Orthorhombic VCr5RhNi from first principles

This crystal was derived from V6RhNi (Pm-3; itself a constructed crystal) by replacing 83.3% of the V by Ta in an ordered pattern, then replacing Ta by Cr.

Method
Structure relaxed by PBEsol in a DFT program. Relaxed separately: the machine-learned potential PET-OMat-S.

Computing times, on virtual CPUs of a shared AMD EPYC server
Method | k-points | One run
PBEsol | 7×7×7 | 3.4 min on 2 CPUs
r2SCAN | 7×7×7 | 2.2 min on 1 CPU
PET-OMat-S | n/a | under 1 s on 1 CPU
One run is the wall time to compute the 8-atom cell from scratch, at fixed geometry with those k-points, plus any analysis of its bands, orbitals and charges, which differs between methods.

The density of states is a broadened average over interpolated bands, and can be 20% or more from the value at the Fermi level itself. The spins were started parallel, and another order may lie lower.

Structure
data_VCr5RhNi
_symmetry_space_group_name_H-M 'Pmm2'
_symmetry_Int_Tables_number 25
_cell_length_a 4.534
_cell_length_b 4.539
_cell_length_c 4.545
_cell_angle_alpha 90
_cell_angle_beta 90
_cell_angle_gamma 90
loop_
_atom_site_label
_atom_site_fract_x
_atom_site_fract_y
_atom_site_fract_z
Cr1 0.5 0.2379 0.5094
Cr2 0.261 0.5 0.9927
Cr3 0 0 0.7545
V1 0 0 0.2421
Ni1 0.5 0 0.0062
Rh1 0 0.5 0.4931

Stability
At 0 K, PET-OMat-S finds no imaginary vibration in a supercell of 64 atoms.

Properties
Formation energy (eV/atom): PBEsol gives 0.006, PET-OMat-S gives 0.015
Spin moment per atom (μB): PBEsol gives 0.08
Volume per atom (Å³): PBEsol gives 11.69, PET-OMat-S gives 12.09
Bulk modulus (GPa): PET-OMat-S gives 211
Density of states at E_F (states/eV per atom): PBEsol gives 1.56

It has no band gap in PBEsol, and the states at the Fermi level are mainly Cr d. The hybrid HISS in a DFT program has no result, as its electronic state failed the program's own checks. The hybrid HSE06 in a DFT program has no result, as its electronic state failed the program's own checks.